Relaxed structures: P4/nmm LaOF(101) on Pnma SnSe(100)

2 cells of LaOF(101) on 3 of SnSe(100), with [010] along [010]; the film is strained by +1.3% and −2.3% in the plane and +0.7% along its normal. The learned potential PET-MAD placed the film on the substrate, for up to three pairs of terminations. DFT then relaxed up to 6 Å on each side of the interface, with the rest of the substrate held and the rest of the film rigid, and the same atoms of each slab alone.

The interface (24 F, 24 La, 24 O, 24 Se and 24 Sn atoms), relaxed in r2SCAN+rVV10:
120
Lattice="4.1122 0 0 0 13.8242 0 0 0 56" pbc="T T F"
Sn 3.068 4.126 7.375
Sn 3.068 8.734 7.375
Sn 3.068 13.342 7.375
Se 1.012 2.27 7.68
Se 1.012 6.878 7.68
Se 1.012 11.486 7.68
Se 3.067 4.575 10.077
Se 3.067 9.184 10.077
Se 3.067 13.792 10.077
Sn 1.01 1.81 10.379
Sn 1.01 6.418 10.379
Sn 1.01 11.026 10.379
Sn 3.084 2.869 13.139
Sn 3.084 7.477 13.139
Sn 3.084 12.085 13.139
Se 1.028 0.089 13.474
Se 1.028 4.697 13.474
Se 1.028 9.305 13.474
Se 3.084 2.393 15.864
Se 3.084 7.001 15.864
Se 3.084 11.609 15.864
Sn 1.028 0.565 16.199
Sn 1.028 5.173 16.199
Sn 1.028 9.781 16.199
Sn 3.084 4.043 18.882
Sn 3.084 8.651 18.882
Sn 3.084 13.259 18.882
Se 1.028 2.216 19.217
Se 1.028 6.824 19.217
Se 1.028 11.432 19.217
Se 3.084 4.519 21.607
Se 3.084 9.128 21.607
Se 3.084 13.736 21.607
Sn 1.028 1.739 21.942
Sn 1.028 6.347 21.942
Sn 1.028 10.955 21.942
Sn 3.085 3.008 24.558
Sn 3.085 12.044 24.689
Se 1.029 4.814 24.786
Se 1.029 0.065 24.976
Sn 3.084 7.311 24.963
Se 1.028 9.234 25.155
Se 3.086 2.439 27.336
Se 3.085 11.691 27.448
Sn 1.029 0.603 27.605
Se 3.082 6.896 27.721
Sn 1.03 9.874 27.747
Sn 1.024 4.969 27.867
O 1.018 5.062 30.106
O 1.018 11.9 30.348
F 3.073 1.521 30.489
F 3.073 8.458 30.587
La 3.074 12.872 30.911
La 3.074 6.064 30.977
La 1.017 2.827 31.224
La 1.017 9.79 31.284
O 3.073 3.935 31.902
F 1.017 0.408 31.98
F 1.017 7.203 31.99
O 3.073 10.827 32.001
O 1.017 2.791 33.557
F 3.073 6.224 33.558
O 1.017 9.679 33.635
F 3.073 13.16 33.565
La 3.073 3.781 34.314
La 3.073 10.703 34.339
La 1.017 0.6 34.54
La 1.017 7.528 34.566
O 3.074 1.617 35.274
F 1.016 5.074 35.288
O 3.074 8.529 35.274
F 1.016 11.987 35.288
O 1.016 0.508 36.948
F 3.072 3.962 36.935
O 1.016 7.42 36.948
F 3.072 10.874 36.935
La 3.073 1.496 37.667
La 3.073 8.408 37.667
La 1.016 5.268 37.9
La 1.016 12.18 37.9
F 1.016 2.801 38.636
O 3.074 6.255 38.622
F 1.016 9.713 38.636
O 3.074 13.167 38.622
F 3.072 1.689 40.283
O 1.016 5.146 40.295
F 3.072 8.601 40.283
O 1.016 12.058 40.295
La 3.073 6.134 41.015
La 3.073 13.046 41.015
La 1.016 2.994 41.248
La 1.016 9.907 41.248
F 1.016 0.527 41.983
O 3.074 3.981 41.97
F 1.016 7.439 41.983
O 3.074 10.893 41.97
O 1.016 2.872 43.643
F 3.072 6.327 43.631
O 1.016 9.785 43.643
F 3.072 13.239 43.631
La 3.07 3.865 44.365
La 3.07 10.777 44.365
La 1.015 0.717 44.602
La 1.015 7.629 44.602
O 3.073 1.7 45.33
O 3.073 8.613 45.33
F 1.018 5.174 45.364
F 1.018 12.086 45.364
F 3.072 4.076 46.915
F 3.072 10.988 46.915
O 1.016 0.61 46.965
O 1.016 7.522 46.965
La 3.071 1.6 47.705
La 3.071 8.512 47.705
La 1.018 5.403 47.931
La 1.018 12.315 47.931
F 1.018 2.962 48.609
O 3.072 6.351 48.613
F 1.018 9.874 48.609
O 3.072 13.264 48.613

The strained slab of P4/nmm LaOF(101) alone (24 F, 24 La and 24 O atoms), relaxed in r2SCAN+rVV10:
72
Lattice="4.1122 0 0 0 13.8242 0 0 0 32" pbc="T T F"
F 3.071 1.515 6.855
O 1.015 5.055 6.871
F 3.071 8.427 6.855
O 1.015 11.967 6.871
La 3.07 6.001 7.541
La 3.07 12.913 7.541
La 1.015 2.882 7.761
La 1.015 9.794 7.761
F 1.015 0.414 8.541
O 3.071 3.873 8.491
F 1.016 7.326 8.541
O 3.071 10.785 8.491
O 1.015 2.783 10.136
F 3.071 6.224 10.092
O 1.015 9.695 10.136
F 3.071 13.136 10.092
La 3.071 3.774 10.865
La 3.071 10.687 10.865
La 1.015 0.616 11.093
La 1.015 7.528 11.093
O 3.072 1.613 11.817
F 1.014 5.071 11.83
O 3.072 8.525 11.817
F 1.014 11.983 11.83
O 1.014 0.504 13.49
F 3.07 3.959 13.478
O 1.014 7.417 13.49
F 3.07 10.871 13.478
La 3.071 1.492 14.21
La 3.071 8.404 14.21
La 1.014 5.265 14.443
La 1.014 12.177 14.443
F 1.014 2.798 15.178
O 3.072 6.252 15.164
F 1.014 9.71 15.178
O 3.072 13.164 15.164
F 3.07 1.685 16.826
O 1.014 5.143 16.838
F 3.07 8.598 16.826
O 1.014 12.055 16.838
La 3.071 6.131 17.557
La 3.071 13.043 17.557
La 1.014 2.991 17.79
La 1.014 9.903 17.79
F 1.014 0.524 18.526
O 3.072 3.978 18.512
F 1.014 7.436 18.526
O 3.072 10.89 18.512
O 1.014 2.869 20.185
F 3.07 6.324 20.173
O 1.014 9.781 20.185
F 3.07 13.236 20.173
La 3.068 3.861 20.907
La 3.068 10.773 20.907
La 1.013 0.714 21.144
La 1.013 7.626 21.144
O 3.071 1.697 21.872
F 1.016 5.171 21.906
O 3.071 8.609 21.872
F 1.016 12.083 21.906
O 1.014 0.607 23.507
F 3.07 4.073 23.457
O 1.014 7.519 23.507
F 3.07 10.985 23.457
La 3.069 1.596 24.247
La 3.069 8.509 24.247
La 1.016 5.4 24.473
La 1.016 12.312 24.473
F 1.016 2.959 25.152
O 3.07 6.348 25.155
F 1.016 9.871 25.152
O 3.07 13.26 25.155
